Relaxed surfaces of Zr4NbC5 (I4/mmm)

Miller indices refer to the conventional cell with roughly a = 3.3 Å, c = 23.3 Å. A slab's termination, or an adsorbate's site, needn't be the most stable one. Unless it was free, the lattice is the bulk crystal's, which may come from another functional.

A (110) slab (25 C, 5 Nb and 20 Zr atoms), relaxed in r2SCAN:
50
Lattice="4.667 0 0 -2.3335 11.6381 0 0 0 24.3339" pbc="T T F"
C 0 2.218 7.512
Zr 0 4.639 7.546
C 2.333 4.637 7.47
C 0 7.001 7.47
Zr 2.333 6.999 7.546
C 2.333 9.42 7.512
Zr 2.333 2.272 7.582
Zr 0 9.366 7.582
C 2.333 0 7.654
Nb 0 0 7.784
C 2.333 2.265 9.82
C 0 4.645 9.782
Zr 2.333 4.649 9.829
Zr 0 6.989 9.829
C 2.333 6.993 9.782
C 0 9.373 9.82
C 0 0 9.851
Nb 2.333 0 9.917
Zr 0 2.325 9.877
Zr 2.333 9.313 9.877
Nb 0 0 12.167
C 2.333 0 12.167
C 0 2.276 12.167
Zr 2.333 2.322 12.167
Zr 0 4.654 12.167
C 2.333 4.652 12.167
C 0 6.986 12.167
Zr 2.333 6.984 12.167
Zr 0 9.316 12.167
C 2.333 9.362 12.167
Nb 2.333 0 14.417
C 0 0 14.483
Zr 0 2.325 14.457
C 2.333 2.265 14.514
Zr 2.333 4.649 14.505
Zr 0 6.989 14.505
Zr 2.333 9.313 14.457
C 0 9.373 14.514
C 0 4.645 14.552
C 2.333 6.993 14.552
Nb 0 0 16.55
C 2.333 0 16.68
C 0 2.218 16.822
Zr 2.333 2.272 16.752
Zr 0 4.639 16.788
Zr 2.333 6.999 16.788
Zr 0 9.366 16.752
C 2.333 9.42 16.822
C 2.333 4.637 16.864
C 0 7.001 16.864

A (001) slab (5 C, 1 Nb and 4 Zr atoms), relaxed in r2SCAN with the first 2 atoms held:
10
Lattice="3.3 0 0 0 3.3 0 0 0 24.2907" pbc="T T F"
C 1.65 1.65 12.034
Zr 0 0 12.084
Zr 0 0 7.593
C 1.65 1.65 7.562
C 0 0 9.77
Nb 1.65 1.65 9.815
C 0 0 14.448
Zr 1.65 1.65 14.408
Zr 0 0 16.698
C 1.65 1.65 16.772

A (001) slab (5 C, 1 Nb and 4 Zr atoms), relaxed in r2SCAN:
10
Lattice="3.3 0 0 0 3.3 0 0 0 24.2866" pbc="T T F"
C 1.65 1.65 7.518
Zr 0 0 7.604
C 0 0 9.868
Zr 1.65 1.65 9.878
Nb 0 0 12.143
C 1.65 1.65 12.143
C 0 0 14.419
Zr 1.65 1.65 14.408
Zr 0 0 16.682
C 1.65 1.65 16.769

A (112) slab (25 C, 5 Nb and 20 Zr atoms), relaxed in r2SCAN with the first 18 atoms held:
50
Lattice="4.667 0 0 0 11.8697 0 0 0 25.9783" pbc="T T F"
Zr 0 3.635 11.151
C 2.333 3.631 11.151
C 0 5.945 11.614
Zr 2.333 5.941 11.614
Zr 0 8.246 12.076
C 2.333 8.296 12.086
C 0 10.493 12.526
Nb 2.333 10.493 12.526
C 2.333 0.822 12.967
Zr 0 0.871 12.977
C 0 3.173 13.439
Zr 2.333 3.176 13.439
Zr 0 5.482 13.902
C 2.333 5.486 13.902
C 0 7.837 14.374
Zr 2.333 7.787 14.364
Nb 0 10.035 14.814
C 2.333 10.035 14.814
C 2.333 9.492 7.55
Zr 0 9.406 7.585
C 0 11.428 8.133
Nb 2.333 11.427 8.279
C 2.333 1.772 8.4
Zr 0 1.789 8.49
C 0 4.095 8.858
Zr 2.333 4.071 8.932
C 2.333 6.334 9.337
Zr 0 6.314 9.393
Zr 2.333 8.617 9.715
C 0 8.714 9.671
C 2.333 10.949 10.299
Nb 0 10.957 10.355
C 0 1.315 10.683
Zr 2.333 1.368 10.76
Zr 2.333 0.447 15.232
C 0 0.384 15.295
Zr 0 2.705 15.702
C 2.333 2.69 15.757
Zr 2.333 5.047 16.334
C 0 5.036 16.375
Zr 0 7.414 16.579
C 2.333 7.471 16.652
Nb 2.333 9.629 16.852
C 0 9.6 16.977
Zr 0 11.799 17.482
C 2.333 11.721 17.552
Zr 2.333 2.179 17.946
C 0 2.207 18.034
Zr 0 4.318 18.479
C 2.333 4.31 18.48

A (112) slab (25 C, 5 Nb and 20 Zr atoms), relaxed in r2SCAN:
50
Lattice="4.667 0 0 0 11.8697 0 0 0 25.9775" pbc="T T F"
Zr 0 6.685 7.495
C 2.333 6.678 7.47
C 0 8.812 7.995
Zr 2.333 8.803 8.06
C 2.333 10.963 8.591
Nb 0 10.942 8.724
C 0 1.258 8.897
Zr 2.333 1.295 8.983
C 2.333 3.547 9.325
Zr 0 3.531 9.385
C 0 5.925 9.581
Zr 2.333 5.885 9.613
C 2.333 8.3 10.245
Zr 0 8.223 10.286
C 0 10.496 10.736
Nb 2.333 10.488 10.811
C 2.333 0.834 11.177
Zr 0 0.886 11.25
C 0 3.183 11.584
Zr 2.333 3.188 11.634
Zr 0 5.472 12.033
C 2.333 5.469 12.036
Zr 2.333 7.731 12.483
C 0 7.781 12.502
Nb 0 10.035 12.989
C 2.333 10.035 12.989
C 0 0.419 13.475
Zr 2.333 0.469 13.494
Zr 0 2.728 13.945
C 2.333 2.731 13.942
Zr 2.333 5.012 14.344
C 0 5.016 14.394
Zr 0 7.314 14.727
C 2.333 7.366 14.8
C 0 9.573 15.241
Nb 2.333 9.581 15.167
Zr 0 11.847 15.691
C 2.333 11.769 15.732
C 0 2.275 16.396
Zr 2.333 2.314 16.365
Zr 0 4.669 16.593
C 2.333 4.653 16.652
Zr 2.333 6.904 16.994
C 0 6.942 17.08
Nb 0 9.128 17.254
C 2.333 9.106 17.387
Zr 2.333 11.267 17.917
C 0 11.257 17.982
Zr 0 1.514 18.483
C 2.333 1.522 18.508

A (114) slab (25 C, 5 Nb and 20 Zr atoms), relaxed in r2SCAN:
50
Lattice="4.667 0 0 2.3335 12.539 0 0 0 25.3695" pbc="T T F"
Zr 4.667 8.895 7.611
C 2.333 8.963 7.601
C 4.667 3.612 7.949
Zr 2.333 3.596 7.957
C 4.667 10.773 8.528
Nb 2.333 10.746 8.687
C 2.333 5.558 8.787
Zr 4.667 5.578 8.853
Zr 2.333 0.297 9.327
C 4.667 0.276 9.259
C 4.667 7.848 9.544
Zr 2.333 7.747 9.564
C 2.333 2.565 9.92
Zr 4.667 2.543 9.956
C 2.333 9.916 10.586
Nb 4.667 9.901 10.653
C 4.667 4.754 10.922
Zr 2.333 4.736 10.955
C 4.667 12.05 11.391
Zr 2.333 12.09 11.472
Zr 4.667 6.934 11.793
C 2.333 6.968 11.793
Zr 2.333 1.713 12.277
C 4.667 1.714 12.267
Nb 2.333 9.065 12.685
C 4.667 9.065 12.685
C 2.333 3.877 13.102
Zr 4.667 3.877 13.092
C 2.333 11.162 13.576
Zr 4.667 11.196 13.576
Zr 2.333 6.04 13.897
C 4.667 6.08 13.978
C 2.333 0.837 14.448
Zr 4.667 0.855 14.414
Nb 4.667 8.228 14.717
C 2.333 8.214 14.784
Zr 2.333 3.048 15.413
C 4.667 3.026 15.449
C 4.667 10.281 15.826
Zr 2.333 10.383 15.805
Zr 4.667 5.293 16.042
C 2.333 5.315 16.11
Zr 2.333 0.013 16.517
C 4.667 0.033 16.582
Nb 2.333 7.384 16.683
C 4.667 7.357 16.841
C 2.333 1.979 17.421
Zr 4.667 1.995 17.413
C 2.333 9.166 17.768
Zr 4.667 9.235 17.758
